Relaxed point defects in SrNa2I4 (Cmmm)

Each is one defect in a periodic cell, named by the atoms that it adds and removes. Nearby atoms may have rearranged, and its site needn't be the most stable one. Unless it was free, the lattice is the bulk crystal's, which may come from another functional.

One I vacancy (I31Na16Sr8, charge -1), relaxed in r2SCAN+rVV10:
55
Lattice="-8.9653 0 9.2683 -8.9653 0 -9.2683 0 -12.9032 0" pbc="T T T"
Sr -8.958 -12.898 -9.138
Na -11.1 -3.222 -6.962
Na -11.097 -9.675 -6.945
I -11.154 -6.447 -6.949
I -6.881 -6.435 -6.949
Sr -8.954 -12.899 -4.77
Sr -4.65 -6.452 -4.686
I -4.456 -9.724 -4.594
I -8.967 -9.631 -4.582
Sr -13.434 -6.445 -4.632
I -8.961 -3.268 -4.593
I -4.462 -3.178 -4.602
Na -11.179 -3.226 -2.351
I -15.681 -12.895 -2.322
I -2.316 -12.895 -2.296
Na -11.188 -9.68 -2.343
Na -6.733 -9.678 -2.318
Na -2.22 -9.675 -2.29
Na -6.731 -3.224 -2.323
Na -2.228 -3.218 -2.301
I -11.283 -0.006 -2.344
I -6.714 -0.001 -2.315
I -11.225 -6.452 -2.248
I -6.825 -6.45 -2.246
I -13.421 -9.723 -0.036
I -4.486 -9.705 0.023
I -8.973 -9.64 0.029
Sr -4.464 -6.444 -0.002
I -8.968 -3.266 0.024
I -13.414 -3.174 -0.044
I -4.487 -3.185 0.017
Sr -9.023 -0.002 -0.026
Sr -13.613 -6.449 0.053
I -6.731 -12.901 2.305
I -2.438 -12.901 2.314
Na -15.261 -11.081 2.306
Na -6.722 -9.678 2.316
Na -11.233 -9.637 2.325
I -11.226 -6.451 2.321
I -6.777 -6.444 2.314
Na -11.228 -3.266 2.32
Na -6.721 -3.223 2.315
Na -15.323 -1.907 2.306
I -11.326 0.001 2.316
Sr -9.015 -12.897 4.65
I -4.489 -9.703 4.612
I -8.967 -9.636 4.607
I -8.967 -3.259 4.607
I -4.485 -3.189 4.611
I -11.226 -6.447 6.877
I -6.827 -6.445 6.883
Na -6.732 -9.674 6.958
Na -6.728 -3.212 6.953
I -8.968 -9.63 9.222
I -8.965 -3.267 9.213

One Na vacancy (I32Na15Sr8, charge -1), relaxed in r2SCAN+rVV10:
55
Lattice="-8.9653 0 9.2683 -8.9653 0 -9.2683 0 -12.9032 0" pbc="T T T"
I -11.159 -6.424 -6.954
I -6.814 -6.36 -6.958
Na -6.725 -3.225 -6.951
Na -11.111 -9.661 -6.947
Na -11.189 -3.211 -6.95
Sr -8.907 -12.849 -4.661
Sr -4.548 -6.505 -4.663
I -4.435 -9.743 -4.565
I -9.009 -9.624 -4.56
Sr -13.443 -6.452 -4.63
I -8.979 -3.237 -4.605
I -4.47 -3.208 -4.605
Na -6.715 -9.679 -2.376
Na -15.696 -9.682 -2.259
Na -11.206 -9.676 -2.318
Na -2.242 -9.676 -2.317
I -11.18 -6.419 -2.297
I -6.789 -6.439 -2.291
Na -11.207 -3.225 -2.317
Na -6.725 -3.227 -2.319
Na -2.242 -3.226 -2.318
I -15.628 -0.014 -2.339
I -11.236 -0.03 -2.335
I -6.66 -0.012 -2.295
I -2.279 -0.03 -2.297
I -13.402 -9.735 -0.076
Sr -8.969 -12.899 -0.006
Sr -17.876 -12.848 0.03
I -4.491 -9.707 0.03
I -8.953 -9.643 0.026
Sr -13.508 -6.503 0.026
Sr -4.475 -6.452 -0.008
I -8.96 -3.265 0.011
I -13.437 -3.207 -0.03
I -4.487 -3.186 0.014
I -2.285 -12.899 2.324
Na -11.301 -9.691 2.309
Na -6.725 -9.676 2.317
I -11.167 -6.453 2.315
I -6.773 -6.433 2.316
Na -11.225 -3.237 2.312
Na -6.724 -3.225 2.316
I -15.6 -0.086 2.318
I -11.261 -0.021 2.307
I -6.67 -0.014 2.318
Sr -8.978 -12.897 4.634
I -4.495 -9.706 4.606
I -8.956 -9.64 4.604
I -8.963 -3.264 4.614
I -4.489 -3.186 4.622
I -11.179 -6.421 6.928
I -6.791 -6.436 6.929
Na -6.727 -3.225 6.952
I -9.013 -9.617 9.197
I -8.979 -3.239 9.239

One Sr vacancy (I32Na16Sr7, charge -2), relaxed in r2SCAN+rVV10:
55
Lattice="-8.9653 0 9.2683 -8.9653 0 -9.2683 0 -12.9032 0" pbc="T T T"
I -8.966 -9.553 -9.265
I -11.161 -6.457 -6.929
I -6.771 -6.447 -6.928
Sr -8.966 0.001 -4.796
I -8.966 -9.619 -4.607
I -8.965 -3.283 -4.608
I -15.566 -0.01 -2.371
I -2.362 -0.006 -2.368
Na -11.225 -9.703 -2.342
Na -6.707 -9.713 -2.34
I -11.167 -6.451 -2.298
I -6.771 -6.456 -2.299
Na -11.227 -3.199 -2.344
Na -6.706 -3.204 -2.343
I -11.215 0.001 -2.342
I -6.719 -0.004 -2.341
Na -15.785 -9.837 -2.215
Na -2.152 -9.834 -2.223
Na -15.77 -3.099 -2.224
Na -2.151 -3.079 -2.218
I -13.407 -9.709 -0.003
I -4.521 -9.712 -0.003
I -8.966 -9.632 -0.005
Sr -13.506 -6.451 -0.004
Sr -4.427 -6.454 -0.007
I -17.927 -3.346 -0.002
I -8.965 -3.268 -0.006
I -13.408 -3.195 -0.004
I -4.526 -3.196 -0.005
Sr -8.967 0.001 -0.008
Na -15.769 -9.802 2.221
Na -2.157 -9.834 2.223
Na -15.773 -3.066 2.226
Na -2.159 -3.097 2.22
I -11.21 -12.895 2.328
Na -11.22 -9.694 2.336
Na -6.712 -9.706 2.334
I -6.766 -6.453 2.287
I -11.163 -6.449 2.289
Na -11.219 -3.188 2.334
Na -6.712 -3.199 2.336
I -6.721 -0.002 2.325
I -15.567 -12.89 2.358
I -2.36 -0.009 2.355
I -13.445 -9.695 4.636
I -4.486 -9.699 4.627
I -8.964 -9.622 4.606
Sr -13.447 -6.451 4.632
Sr -4.486 -6.456 4.629
I -8.964 -3.29 4.598
I -13.446 -3.208 4.629
I -4.484 -3.212 4.626
Sr -8.965 -0.005 4.781
I -11.161 -6.451 6.922
I -6.772 -6.459 6.924

One Sr vacancy (I32Na16Sr7, charge -1, atomic moments summing to 0.6 μB), relaxed in r2SCAN+rVV10:
55
Lattice="-8.9653 0 9.2683 -8.9653 0 -9.2683 0 -12.9032 0" pbc="T T T"
I -11.144 -6.458 -6.944
I -6.784 -6.448 -6.941
Sr -8.967 -0.001 -4.756
I -8.966 -9.628 -4.617
Sr -4.484 -6.45 -4.637
I -8.967 -3.273 -4.624
Na -2.185 -9.762 -2.25
Na -11.21 -9.684 -2.325
Na -6.723 -9.684 -2.325
I -11.165 -6.452 -2.304
I -6.775 -6.452 -2.309
Na -11.211 -3.22 -2.328
Na -6.723 -3.219 -2.327
Na -2.181 -3.157 -2.254
I -15.624 -0.009 -2.279
I -11.237 -0.001 -2.348
I -6.697 0.001 -2.349
I -2.301 -0.007 -2.274
Na -15.747 -9.767 -2.248
Sr -8.966 -12.901 -0.004
I -13.418 -9.72 -0.003
I -4.513 -9.724 -0.005
I -8.966 -9.64 -0.003
I 0 -9.648 0.002
Sr -13.487 -6.451 -0.002
Sr -4.449 -6.453 -0.004
I -8.965 -3.257 -0.005
I -13.418 -3.183 -0.004
I -4.513 -3.184 -0.005
Na -2.187 -9.765 2.249
Na -15.747 -3.135 2.242
Na -2.181 -3.147 2.236
I -15.622 -12.896 2.274
I -11.231 -12.902 2.341
Na -15.745 -9.748 2.251
Na -11.207 -9.683 2.322
Na -6.723 -9.685 2.321
I -6.773 -6.455 2.303
I -11.161 -6.45 2.301
Na -11.208 -3.218 2.321
Na -6.723 -3.22 2.32
I -6.697 -0.001 2.337
I -2.311 -0.003 2.279
I -13.448 -9.715 4.631
I -4.482 -9.723 4.63
I -8.965 -9.63 4.616
Sr -4.481 -6.457 4.628
I -8.964 -3.274 4.609
I -13.448 -3.187 4.631
I -4.483 -3.188 4.627
Sr -8.962 -0.002 4.741
I -11.147 -6.455 6.935
I -6.783 -6.459 6.933
Na -6.779 -3.158 7.01
I -8.963 -3.262 9.258

One interstitial I atom (I33Na16Sr8, charge +1), loosely relaxed in r2SCAN+rVV10:
57
Lattice="-8.9653 0 9.2683 -8.9653 0 -9.2683 0 -12.9032 0" pbc="T T T"
I -8.986 -3.217 -9.245
I -11.145 -6.452 -6.949
I -6.76 -6.452 -6.95
Na -6.725 -3.336 -6.946
I -6.24 -0.013 -5.666
I -8.984 -9.679 -4.655
I -13.455 -9.73 -4.61
Sr -13.448 -6.454 -4.628
I -13.456 -3.177 -4.607
I -8.986 -3.23 -4.645
Sr -9.341 -0.001 -4.468
I -2.521 -0.003 -2.531
Na -15.695 -9.609 -2.307
Na -11.199 -9.624 -2.314
Na -6.724 -9.621 -2.321
Na -2.245 -9.621 -2.32
I -11.116 -6.452 -2.338
I -6.766 -6.454 -2.339
Na -15.696 -3.294 -2.305
Na -11.202 -3.28 -2.312
Na -6.723 -3.284 -2.319
I -6.729 -0.004 -2.345
I -11.442 0.001 -2.096
Sr -0.414 0 -0.18
I -4.486 -9.733 -0.017
I -0.024 -9.686 0.017
I -13.391 -9.648 -0.014
I -8.945 -9.649 -0.018
Sr -4.483 -6.452 -0.004
Sr -13.397 -6.448 -0.001
I -13.396 -3.252 -0.002
I -8.946 -3.256 -0.017
I -4.482 -3.173 -0.01
Sr -8.976 -0.001 0.047
I -15.222 -12.897 0.83
Na -6.722 -9.672 2.32
Na -15.688 -9.567 2.314
Na -11.149 -9.627 2.304
Na -2.299 -9.625 2.326
I -11.098 -6.452 2.316
I -6.775 -6.452 2.318
Na -11.148 -3.276 2.309
Na -2.289 -3.278 2.337
Na -6.721 -3.232 2.322
I -11.339 0 2.279
I -6.684 0 2.344
I -2.41 0 2.323
I -13.401 -9.67 4.633
Sr -13.395 -6.456 4.635
I -13.398 -3.241 4.645
Sr -9.058 0.001 4.559
I -8.96 -9.653 4.657
I -8.959 -3.248 4.657
I -6.732 -12.901 6.897
Na -11.207 -3.283 6.949
I -11.116 -6.453 6.975
I -6.774 -6.451 6.971

One interstitial I atom (I33Na16Sr8, charge -1), relaxed in r2SCAN+rVV10:
57
Lattice="-8.9653 0 9.2683 -8.9653 0 -9.2683 0 -12.9032 0" pbc="T T T"
Na -7.119 -3.541 -7.068
I -6.822 -6.745 -7.039
I -11.156 -6.372 -6.983
I -11.166 -12.84 -6.921
Na -11.044 -9.628 -6.94
I -13.337 -9.655 -4.64
I -8.799 -9.704 -4.641
Sr -4.563 -6.793 -4.639
Sr -13.436 -6.398 -4.642
I -5.372 -3.84 -4.65
I -9.292 -3.304 -4.638
Sr -8.91 -0.073 -4.641
I -11.172 -12.835 -2.363
Na -2.565 -2.913 -2.439
I -6.532 -0.17 -2.432
Na -6.466 -9.888 -2.343
Na -11.033 -9.625 -2.342
I -11.16 -6.375 -2.303
Na -11.378 -3.105 -2.26
I -6.824 -6.735 -2.241
Na -7.107 -3.532 -2.223
I -2.148 -12.375 -1.726
Sr -8.693 -12.858 -0.114
I -13.35 -9.63 -0.132
I -8.715 -9.572 -0.12
I -0.188 -3.205 -0.107
Sr -13.493 -6.401 -0.021
Sr -4.522 -6.399 0.006
I -13.643 -3.142 0.004
I -4.674 -3.144 -0.009
Sr -17.65 -12.86 0.102
I -17.677 -9.573 0.115
I -4.384 -9.629 0.117
I -9.152 -3.208 0.089
I -11.123 -12.385 1.717
Na -10.961 -9.393 2.147
Na -15.426 -9.894 2.338
I -6.795 -6.42 2.338
I -11.237 -6.286 2.332
Na -2.405 -3.108 2.252
Na -6.671 -9.681 2.356
Na -6.865 -3.176 2.387
Na -11.541 -2.919 2.444
I -15.492 -0.17 2.425
I -6.753 -12.871 2.482
Sr -9.406 -12.802 4.627
I -13.222 -9.953 4.632
I -8.921 -9.513 4.627
I -9.008 -3.23 4.628
I -4.577 -3.139 4.63
I -12.371 -1.02 4.636
I -6.752 -12.868 6.771
Na -6.67 -9.68 6.893
I -6.798 -6.417 6.911
I -11.232 -6.281 6.919
Na -6.868 -3.176 6.875
Na -10.956 -9.384 7.113

One interstitial Na atom (I32Na17Sr8, charge +1), relaxed in r2SCAN+rVV10:
57
Lattice="-8.9653 0 9.2683 -8.9653 0 -9.2683 0 -12.9032 0" pbc="T T T"
Na -6.771 -9.623 -6.994
I -11.151 -6.442 -6.956
Na -6.769 -3.279 -6.989
I -6.781 -6.45 -6.946
Sr -9.1 -12.889 -4.638
I -8.96 -9.638 -4.64
I -8.955 -3.24 -4.638
I -6.684 -12.896 -2.359
I -11.294 -12.894 -2.265
Na -11.223 -9.663 -2.32
Na -6.768 -9.619 -2.288
I -11.151 -6.449 -2.317
I -6.777 -6.446 -2.332
Na -6.765 -3.28 -2.285
Na -15.679 -3.238 -2.325
Na -11.216 -3.231 -2.323
I -15.613 -0.004 -2.276
Sr -8.959 -12.9 -0.004
I -13.451 -9.723 0.028
I -4.485 -9.717 -0.04
I -8.967 -9.647 -0.007
Sr -13.455 -6.451 -0.014
Sr -4.479 -6.443 0.001
I -8.964 -3.252 -0.009
I -13.45 -3.178 0.028
I -4.479 -3.171 -0.033
Sr -0.006 -0.002 -0.004
I -15.655 -12.901 2.348
I -6.635 -12.898 2.266
I -2.329 -12.89 2.268
Na -6.713 -9.664 2.311
Na -2.258 -9.652 2.306
Na -11.165 -9.621 2.278
I -11.154 -6.45 2.323
I -6.78 -6.449 2.308
Na -11.163 -3.28 2.276
Na -6.712 -3.232 2.316
Na -2.25 -3.226 2.319
I -11.25 -0.002 2.34
I -13.452 -9.729 4.626
I -4.484 -9.722 4.628
I -8.979 -9.648 4.624
Sr -13.455 -6.451 4.624
Sr -4.482 -6.451 4.63
I -8.973 -3.258 4.623
I -13.448 -3.172 4.628
I -4.482 -3.179 4.634
Na -13.451 0 4.629
Sr -8.844 0 4.621
Na -6.715 -9.67 6.942
I -11.158 -6.451 6.927
I -6.783 -6.453 6.945
I -11.246 -0.003 6.902
Na -11.167 -9.622 6.982
Na -11.164 -3.279 6.98
I -8.967 -9.648 9.256
I -8.967 -3.261 9.262

One interstitial Sr atom (I32Na16Sr9, charge +2), relaxed in r2SCAN+rVV10:
57
Lattice="-8.9653 0 9.2683 -8.9653 0 -9.2683 0 -12.9032 0" pbc="T T T"
Na -6.817 -9.559 -7.035
I -11.138 -6.445 -6.962
Na -6.812 -3.337 -7.029
I -6.737 -12.898 -6.914
I -6.788 -6.449 -6.931
Sr -9.242 -12.891 -4.637
I -8.939 -9.659 -4.643
Sr -4.489 -6.449 -4.638
I -8.935 -3.22 -4.638
I -6.725 -12.896 -2.367
Na -15.662 -9.643 -2.331
Na -11.235 -9.643 -2.325
Na -6.817 -9.555 -2.252
I -11.139 -6.452 -2.312
I -6.783 -6.445 -2.341
Na -15.667 -3.263 -2.326
Na -11.231 -3.261 -2.324
I -11.338 -12.901 -2.211
Na -6.811 -3.337 -2.243
I -15.561 -0.001 -2.218
I -4.487 -9.725 -0.078
I -4.48 -3.162 -0.074
Sr -8.959 -12.9 -0.006
I -8.967 -9.649 -0.008
Sr -13.455 -6.452 -0.017
Sr -4.484 -6.444 0.011
I -8.964 -3.248 -0.007
I -13.451 -9.732 0.066
I -13.45 -3.173 0.069
I -6.592 -12.9 2.211
I -2.373 -12.898 2.207
Na -11.119 -9.562 2.234
Na -11.118 -3.342 2.234
Na -6.703 -9.636 2.309
Na -2.266 -9.635 2.3
I -11.157 -6.452 2.338
I -6.794 -6.447 2.307
Na -6.699 -3.258 2.317
Na -2.266 -3.254 2.32
I -11.196 0 2.351
Sr -13.448 -12.901 4.622
Sr -8.694 -12.902 4.629
I -13.449 -9.701 4.624
I -9 -9.671 4.624
I -4.482 -9.733 4.623
Sr -4.484 -6.451 4.631
I -13.448 -3.197 4.63
I -9.001 -3.23 4.625
I -4.484 -3.169 4.633
I -11.205 -12.9 6.9
I -11.156 -6.45 6.92
Na -11.119 -9.561 7.02
I -6.798 -6.453 6.952
Na -11.118 -3.339 7.023
I -8.964 -9.652 9.254
I -8.965 -3.25 9.264
Sr -8.969 0 9.26

One interstitial Sr atom (I32Na16Sr9, charge +1, atomic moments summing to 0.3 μB), relaxed in r2SCAN+rVV10:
57
Lattice="-8.9653 0 9.2683 -8.9653 0 -9.2683 0 -12.9032 0" pbc="T T T"
I -11.139 -6.45 -6.952
Na -11.213 -9.683 -6.942
I -6.788 -6.453 -6.943
Na -11.214 -3.217 -6.938
Sr -8.903 -12.899 -4.641
I -8.907 -9.639 -4.64
Sr -4.494 -6.449 -4.639
I -8.905 -3.255 -4.639
I -11.231 -12.901 -2.353
Na -11.222 -9.687 -2.34
I -11.144 -6.451 -2.32
I -6.781 -6.438 -2.331
Na -11.22 -3.214 -2.338
I -6.609 -12.89 -2.197
I -2.358 -12.899 -2.195
Na -6.802 -9.576 -2.243
Na -6.8 -3.287 -2.243
Sr -8.964 -12.895 -0.006
I -13.45 -9.722 0.026
I -4.484 -9.715 -0.038
I -8.967 -9.629 -0.006
Sr -13.46 -6.453 -0.028
Sr -4.486 -6.447 0.022
I -8.967 -3.259 -0.011
I -13.452 -3.184 0.028
I -4.482 -3.181 -0.034
I -11.323 -12.9 2.181
Na -15.766 -9.605 2.235
Na -11.131 -9.588 2.234
Na -15.768 -3.304 2.234
Na -11.13 -3.305 2.231
I -15.574 -0.001 2.182
I -6.696 -12.899 2.338
I -2.264 -12.902 2.338
Na -6.718 -9.683 2.328
I -11.168 -6.448 2.327
I -6.796 -6.448 2.316
Na -6.715 -3.214 2.331
Sr -13.443 -12.9 4.627
I -13.449 -9.683 4.624
I -4.483 -9.716 4.625
I -9.027 -9.646 4.629
Sr -4.485 -6.45 4.631
I -9.028 -3.26 4.624
I -13.449 -3.215 4.631
I -4.482 -3.184 4.629
Sr -9.028 -0.001 4.625
Na -6.709 -9.691 6.928
I -6.799 -6.454 6.941
I -11.166 -6.447 6.933
Na -6.71 -3.217 6.928
I -6.698 -0.002 6.914
Na -11.129 -9.589 7.025
Na -11.131 -3.299 7.02
I -8.964 -9.637 9.262
I -8.965 -3.269 9.258
Sr -8.964 -0.002 9.258

I in place of one Na atom (I33Na15Sr8, charge +2), relaxed in r2SCAN+rVV10:
56
Lattice="-8.9653 0 9.2683 -8.9653 0 -9.2683 0 -12.9032 0" pbc="T T T"
I -7.353 -9.875 -7.589
I -11.114 -12.838 -7.025
I -11.194 -6.433 -6.92
I -6.737 -6.281 -6.874
Na -11.19 -3.221 -6.942
Na -6.586 -3.289 -6.802
I -8.996 -9.647 -5.122
I -4.663 -9.784 -4.755
Sr -13.453 -6.39 -4.614
I -8.96 -3.372 -4.575
I -13.378 -3.12 -4.62
Sr -8.956 -0.167 -4.588
Na -2.589 -9.945 -2.522
Na -11.311 -9.772 -2.364
I -11.277 -12.87 -2.332
I -6.681 -12.862 -2.296
I -15.577 -12.738 -2.309
Na -6.743 -9.676 -2.315
I -11.17 -6.628 -2.266
I -6.746 -6.495 -2.339
Na -11.159 -3.295 -2.28
Na -6.679 -3.225 -2.284
Na -15.557 -3.113 -2.325
I -2.095 -12.892 -2.069
I -0.225 -8.506 -0.217
I -9.127 -9.662 -0.097
I -13.871 -9.787 -0.019
I -4.589 -9.726 -0.05
Sr -13.471 -6.325 0.046
I -8.918 -3.302 0.015
I -4.427 -3.204 0.013
I -13.358 -3.11 0.027
Sr -8.977 -0.045 0.028
Sr -4.618 -6.439 0.106
I -17.812 -3.352 0.058
Sr -17.614 -0.17 0.157
Na -2.585 -9.688 2.226
I -6.67 -12.852 2.341
Na -11.284 -9.774 2.329
Na -6.882 -9.662 2.272
I -11.141 -6.558 2.3
I -6.868 -6.459 2.408
Na -11.104 -3.279 2.364
Na -6.688 -3.173 2.355
I -11.263 -0.034 2.359
I -15.393 -0.276 2.61
I -4.512 -9.711 4.631
I -9.131 -9.641 4.621
Sr -13.414 -6.551 4.622
I -8.908 -3.283 4.718
Sr -8.96 -0.026 4.668
I -13.252 -3.309 4.811
Na -6.859 -9.514 6.635
I -6.756 -6.331 6.953
Na -11.082 -3.12 7.078
I -10.946 -6.747 7.218

I in place of one Na atom (I33Na15Sr8, charge -2), relaxed in r2SCAN+rVV10:
56
Lattice="-8.9653 0 9.2683 -8.9653 0 -9.2683 0 -12.9032 0" pbc="T T T"
I -11.105 -12.724 -6.952
I -7.578 -10.352 -6.955
Na -10.474 -9.414 -6.954
I -6.84 -6.536 -6.961
I -11.083 -6.281 -6.958
Na -6.972 -3.615 -6.957
Na -11.131 -2.962 -6.951
Sr -8.581 -12.561 -4.804
I -4.578 -9.75 -4.572
Sr -4.594 -6.529 -4.639
Sr -13.379 -6.406 -4.646
I -8.986 -3.092 -4.559
I -4.435 -3.302 -4.549
I -9.212 -9.42 -3.889
Na -2.489 -9.836 -2.518
I -15.522 -12.868 -2.422
I -11.087 -0.066 -2.44
Na -15.683 -3.17 -2.313
Na -11.193 -3.219 -2.329
Na -6.712 -3.164 -2.328
I -6.544 -12.867 -2.229
I -11.218 -6.381 -2.24
I -6.787 -6.367 -2.221
Na -11.459 -9.84 -2.133
Na -6.738 -9.616 -2.124
I -13.546 -9.744 -0.073
I -13.398 -3.305 -0.097
Sr -13.564 -6.527 -0.01
Sr -4.417 -6.404 0
I -8.943 -3.278 0.025
I -4.469 -3.135 0.037
Sr -8.939 -0.01 -0.029
I -4.46 -9.648 0.071
Sr -17.547 -12.563 0.16
I -9.021 -9.676 0.185
Na -11.433 -9.781 2.31
Na -6.693 -9.683 2.302
I -11.245 -6.503 2.31
I -6.732 -6.418 2.315
Na -11.28 -3.283 2.312
Na -6.717 -3.226 2.314
I -15.323 -0.816 2.31
I -11.221 -0.092 2.309
I -6.642 -0.027 2.312
I -9.016 -9.68 4.432
I -4.459 -9.648 4.545
I -8.949 -3.268 4.595
I -4.47 -3.14 4.59
Sr -8.947 -0.006 4.643
Na -6.737 -9.618 6.747
I -6.789 -6.371 6.841
I -11.215 -6.384 6.863
Na -11.198 -3.223 6.954
I -11.09 -0.065 7.063
I -9.213 -9.422 8.515
I -8.989 -3.096 9.186

I in place of one Na atom (I33Na15Sr8, charge +1, atomic moments summing to 0.7 μB), relaxed in r2SCAN+rVV10:
56
Lattice="-8.9653 0 9.2683 -8.9653 0 -9.2683 0 -12.9032 0" pbc="T T T"
I -11.135 -12.861 -6.987
I -11.17 -6.429 -6.927
I -6.786 -6.434 -6.946
Na -6.632 -3.358 -6.852
Na -11.166 -3.224 -6.915
I -4.604 -9.79 -4.668
I -9.054 -9.603 -4.635
Sr -4.531 -6.556 -4.649
Sr -13.441 -6.407 -4.623
I -8.926 -3.259 -4.607
I -13.379 -3.134 -4.627
Sr -8.938 -0.003 -4.557
Na -2.506 -9.843 -2.452
Na -11.268 -9.728 -2.394
I -6.648 -12.887 -2.255
I -15.578 -12.803 -2.27
Na -6.766 -9.67 -2.337
I -11.155 -6.503 -2.284
I -6.798 -6.457 -2.3
Na -11.164 -3.274 -2.279
Na -15.555 -3.161 -2.32
Na -6.686 -3.222 -2.28
I -11.271 -0.025 -2.298
I -2.163 -0.021 -2.155
I -13.47 -9.729 -0.097
I -4.518 -9.71 0.023
I -9.089 -9.649 -0.025
Sr -13.449 -6.402 0.045
I -17.837 -3.456 0.044
I -8.927 -3.289 0.036
I -4.428 -3.182 0.03
Sr -8.971 -0.026 0.039
Sr -4.562 -6.436 0.052
I -13.395 -3.145 0.054
Sr -17.753 -0.289 0.079
I -16.66 -10.268 1.279
I -6.651 -12.861 2.344
Na -6.837 -9.628 2.284
I -11.149 -6.506 2.344
Na -11.316 -9.734 2.362
Na -2.398 -9.676 2.392
I -6.827 -6.419 2.372
Na -11.132 -3.28 2.385
Na -6.685 -3.177 2.351
I -11.243 -0.042 2.382
I -15.427 -0.109 2.515
I -4.553 -9.703 4.603
I -9.05 -9.629 4.664
I -13.359 -3.262 4.72
I -8.899 -3.263 4.709
Sr -8.934 -0.001 4.668
Na -6.731 -9.571 6.78
I -6.749 -6.359 6.943
I -11.139 -6.511 7.003
Na -11.136 -3.24 7.014
I -9.242 -8.534 8.95

I in place of one Na atom (I33Na15Sr8, charge -1, atomic moments summing to 0.7 μB), loosely relaxed in r2SCAN+rVV10:
56
Lattice="-8.9653 0 9.2683 -8.9653 0 -9.2683 0 -12.9032 0" pbc="T T T"
I -7.257 -10.724 -7.128
I -11.148 -12.757 -6.955
I -6.832 -6.677 -6.989
I -11.103 -6.304 -6.958
Na -6.961 -3.689 -6.957
Na -10.941 -9.519 -6.926
Na -11.202 -3.064 -6.946
Sr -8.73 -12.634 -4.722
Sr -4.591 -6.588 -4.661
I -4.517 -9.795 -4.56
Sr -13.395 -6.385 -4.643
I -4.47 -3.353 -4.601
I -9.01 -3.112 -4.59
I -9.144 -9.384 -4.224
Na -2.402 -9.727 -2.458
I -11.128 -12.895 -2.418
I -6.584 -12.861 -2.263
I -15.535 -12.834 -2.346
I -6.793 -6.394 -2.255
I -11.168 -6.342 -2.272
Na -15.682 -3.173 -2.315
Na -11.213 -3.171 -2.313
Na -6.74 -3.177 -2.334
I -2.179 -0.015 -2.253
Na -11.282 -9.679 -2.238
Na -6.742 -9.616 -2.224
I -13.38 -9.721 -0.157
Sr -8.933 -12.888 -0.021
Sr -13.504 -6.517 -0.008
Sr -4.431 -6.404 -0.008
I -13.452 -3.262 -0.009
I -8.959 -3.257 0.015
I -4.476 -3.128 -0.003
Sr -17.724 -12.696 0.054
I -4.485 -9.663 0.058
I -8.977 -9.634 0.103
I -6.634 -12.893 2.318
Na -11.353 -9.729 2.313
Na -6.722 -9.629 2.319
I -11.211 -6.493 2.323
I -6.74 -6.396 2.311
Na -11.217 -3.276 2.316
Na -6.714 -3.208 2.305
I -11.202 -0.043 2.316
I -15.245 -0.746 2.518
I -8.989 -9.628 4.55
Sr -8.92 -12.879 4.646
I -4.474 -9.64 4.564
I -8.953 -3.251 4.619
I -4.492 -3.112 4.619
Na -6.728 -9.575 6.882
I -11.208 -6.391 6.855
I -6.782 -6.372 6.878
Na -11.203 -3.206 6.938
I -9.23 -9.362 8.836
I -8.986 -3.126 9.226

I in place of one Sr atom (I33Na16Sr7, charge +1, atomic moments summing to 1.4 μB), relaxed in r2SCAN+rVV10:
56
Lattice="-8.9653 0 9.2683 -8.9653 0 -9.2683 0 -12.9032 0" pbc="T T T"
I -11.186 -6.449 -6.971
I -6.768 -6.449 -6.96
I -8.961 -9.669 -4.687
I -8.961 -3.234 -4.684
Sr -4.49 -6.451 -4.633
Sr -9.05 -0.001 -4.646
I -15.476 -12.897 -2.378
I -6.677 0 -2.395
Na -15.66 -9.651 -2.304
Na -11.201 -9.669 -2.325
Na -6.74 -9.669 -2.33
Na -2.246 -9.573 -2.316
I -6.797 -6.451 -2.341
I -11.141 -6.45 -2.344
Na -15.658 -3.25 -2.303
Na -2.247 -3.331 -2.314
Na -11.202 -3.232 -2.322
Na -6.741 -3.234 -2.33
I -11.274 0 -2.314
I -2.132 -12.899 -2.021
I -13.441 -9.721 0.019
I -4.488 -9.719 -0.024
I -8.965 -9.641 -0.01
Sr -13.401 -6.45 -0.004
Sr -4.542 -6.449 0.002
I 0.001 -3.416 0
I -8.964 -3.263 -0.006
I -13.443 -3.178 0.018
I -4.488 -3.179 -0.025
Sr -8.961 -0.001 -0.009
I -15.797 -0.002 2.015
I -6.646 -12.901 2.296
Na -11.189 -9.665 2.318
Na -6.728 -9.672 2.314
Na -2.273 -9.651 2.299
Na -15.679 -9.57 2.305
I -11.144 -6.451 2.343
I -6.802 -6.451 2.334
Na -15.68 -3.331 2.309
Na -2.272 -3.252 2.3
Na -11.191 -3.235 2.321
Na -6.727 -3.228 2.316
I -11.24 0.001 2.382
I -2.446 -0.005 2.359
Sr -8.871 -12.9 4.633
I -13.447 -9.754 4.631
I -4.484 -9.716 4.631
Sr -4.495 -6.451 4.631
I -4.483 -3.185 4.631
I -13.447 -3.149 4.631
I -8.969 -9.669 4.676
I -8.968 -3.232 4.68
I -11.174 -6.454 6.962
I -6.764 -6.453 6.968
I -8.965 -9.488 9.264
I -8.96 0.001 9.259
